Relaxed structures: YOI on MoSTe

In the stack, the two sheets are strained by up to about 3% to share a cell.

The stack (I22Mo18O22S18Te18Y22), relaxed in r2SCAN+rVV10:
120
Lattice="8.8186 0 0 3.655 19.5219 0 0 0 27.2957" pbc="T T F"
S 6.927 0.363 6.988
S 1.25 1.448 6.986
S 4.394 2.532 6.985
S 7.537 3.617 6.984
S 1.862 4.703 6.985
S 5.004 5.789 6.987
S 8.147 6.874 6.989
S 2.472 7.958 6.992
S 5.615 9.039 6.993
S 8.758 10.118 6.99
S 3.081 11.202 6.986
S 6.222 12.291 6.983
S 9.363 13.38 6.981
S 3.688 14.467 6.982
S 6.832 15.552 6.987
S 9.976 16.634 6.99
S 4.3 17.715 6.992
S 7.441 18.798 6.99
Mo 8.815 -0.002 8.467
Mo 3.139 1.084 8.465
Mo 6.281 2.171 8.465
Mo 9.425 3.256 8.465
Mo 3.751 4.338 8.463
Mo 6.895 5.422 8.463
Mo 1.218 6.508 8.467
Mo 4.359 7.593 8.472
Mo 7.501 8.677 8.475
Mo 10.644 9.761 8.475
Mo 4.969 10.844 8.468
Mo 8.112 11.926 8.459
Mo 2.437 13.012 8.455
Mo 5.578 14.101 8.459
Mo 8.72 15.188 8.465
Mo 11.862 16.27 8.471
Mo 6.187 17.353 8.473
Mo 9.329 18.437 8.471
Te 6.925 0.368 10.369
Te 1.245 1.449 10.365
Te 4.387 2.53 10.368
Te 7.536 3.615 10.372
Te 1.866 4.699 10.37
Te 5.01 5.78 10.368
Te 8.148 6.864 10.372
Te 2.468 7.952 10.378
Te 5.609 9.039 10.382
Te 8.753 10.126 10.381
Te 3.082 11.213 10.374
Te 6.228 12.297 10.36
Te 9.367 13.374 10.352
Te 3.687 14.453 10.36
Te 6.829 15.539 10.374
Te 9.973 16.628 10.381
Te 4.298 17.715 10.382
Te 7.44 18.803 10.377
I 2.092 1.053 14.329
I 5.628 2.832 14.322
I 9.154 4.606 14.319
I 3.871 6.384 14.323
I 7.415 8.16 14.32
I 2.133 9.927 14.318
I 5.667 11.696 14.331
I 9.212 13.481 14.341
I 3.938 15.263 14.332
I 7.476 17.031 14.322
I 11.017 18.798 14.326
Y 4.718 0.169 16.231
Y 8.257 1.945 16.231
Y 2.978 3.719 16.231
Y 6.518 5.494 16.23
Y 10.058 7.269 16.23
Y 4.777 9.043 16.231
Y 8.316 10.817 16.232
Y 3.036 12.592 16.232
Y 6.576 14.368 16.233
Y 10.115 16.143 16.232
Y 4.835 17.916 16.232
O 0.31 0.17 17.301
O 6.488 1.057 17.3
O 3.849 1.945 17.302
O 1.209 2.832 17.3
O 7.387 3.72 17.301
O 4.748 4.606 17.299
O 2.108 5.493 17.301
O 8.288 6.381 17.298
O 5.647 7.268 17.302
O 3.007 8.156 17.301
O 9.187 9.043 17.302
O 6.546 9.93 17.301
O 3.905 10.817 17.302
O 10.086 11.705 17.3
O 7.445 12.592 17.303
O 4.805 13.481 17.299
O 10.985 14.367 17.303
O 8.345 15.255 17.3
O 5.706 16.142 17.302
O 11.884 17.03 17.303
O 9.244 17.916 17.302
O 6.605 18.804 17.301
Y 2.079 1.056 18.379
Y 5.618 2.832 18.379
Y 9.157 4.607 18.379
Y 3.878 6.381 18.379
Y 7.417 8.155 18.379
Y 2.137 9.93 18.38
Y 5.676 11.705 18.379
Y 9.215 13.48 18.379
Y 3.936 15.255 18.379
Y 7.475 17.029 18.38
Y 11.014 18.804 18.379
I 4.719 0.169 20.272
I 8.258 1.944 20.272
I 2.979 3.719 20.272
I 6.517 5.494 20.272
I 10.056 7.267 20.272
I 4.777 9.042 20.272
I 8.316 10.817 20.272
I 3.036 12.592 20.272
I 6.576 14.367 20.272
I 10.115 16.142 20.273
I 4.836 17.917 20.272
